Relaxed crystal structures

AgGaCl4 (Cmcm), relaxed in r2SCAN:
{"group": "Cmcm", "cell": {"a": 7.344, "b": 10.548, "c": 8.15}, "sites": [["Ag", "4a", 0, 0, 0], ["Ga", "4c", 0, 0.3637, 0.25], ["Cl", "8f", 0, 0.2552, 0.0236], ["Cl", "8g", 0.2412, 0.4902, 0.25]]}

AgGaI4 (Cmcm), relaxed in r2SCAN:
{"group": "Cmcm", "cell": {"a": 8.431, "b": 11.995, "c": 9.039}, "sites": [["Ag", "4a", 0, 0, 0], ["Ga", "4c", 0, 0.3585, 0.25], ["I", "8f", 0, 0.2459, 0.0102], ["I", "8g", 0.2453, 0.4916, 0.25]]}

AgGaBr4 (C2221), relaxed in r2SCAN:
{"group": "C222_1", "cell": {"a": 9.514, "b": 9.35, "c": 8.956}, "sites": [["Ag", "4a", 0.1861, 0, 0], ["Ga", "4b", 0, 0.3474, 0.25], ["Br", "8c", 0.9796, 0.2127, 0.0309], ["Br", "8c", 0.2019, 0.4915, 0.2285]]}

AuGaBr4 (C2221), relaxed in r2SCAN:
{"group": "C222_1", "cell": {"a": 9.331, "b": 10.492, "c": 8.973}, "sites": [["Au", "4a", 0.2901, 0, 0], ["Ga", "4b", 0, 0.312, 0.25], ["Br", "8c", 0.9916, 0.1982, 0.0319], ["Br", "8c", 0.2035, 0.4547, 0.2343]]}

AuInBr4 (C2/c), relaxed in PBE:
{"group": "C2/c", "cell": {"a": 8.538, "b": 19.024, "c": 6.924, "beta": 127.21}, "sites": [["Au", "4c", 0.25, 0.25, 0], ["In", "4e", 0, 0.0541, 0.75], ["Br", "8f", 0.2264, 0.0473, 0.2406], ["Br", "8f", 0.2463, 0.152, 0.7725]]}

AuInCl4 (C2/c), relaxed in r2SCAN:
{"group": "C2/c", "cell": {"a": 7.646, "b": 17.968, "c": 6.429, "beta": 127.65}, "sites": [["Au", "4c", 0.25, 0.25, 0], ["In", "4e", 0, 0.0543, 0.75], ["Cl", "8f", 0.2336, 0.0468, 0.243], ["Cl", "8f", 0.256, 0.151, 0.777]]}

CuAlI4 (I-4), relaxed in PBE:
{"group": "I-4", "cell": {"a": 6.598, "c": 11.349}, "sites": [["Cu", "2a", 0, 0, 0], ["Al", "2c", 0, 0.5, 0.25], ["I", "8g", 0.2415, 0.2818, 0.3763]]}

AgBF4 (I41/a), relaxed in PBE:
{"group": "I4_1/a", "origin": 2, "cell": {"a": 4.918, "c": 13.176}, "sites": [["Ag", "4b", 0, 0.25, 0.625], ["B", "4a", 0, 0.25, 0.125], ["F", "16f", 0.104, 0.0371, 0.1862]]}

AgGaI4 (P-42c), relaxed in r2SCAN:
{"group": "P-42c", "cell": {"a": 6.56, "c": 11.675}, "sites": [["Ag", "2e", 0, 0, 0], ["Ga", "2b", 0.5, 0, 0.25], ["I", "8n", 0.2801, 0.2404, 0.1271]]}
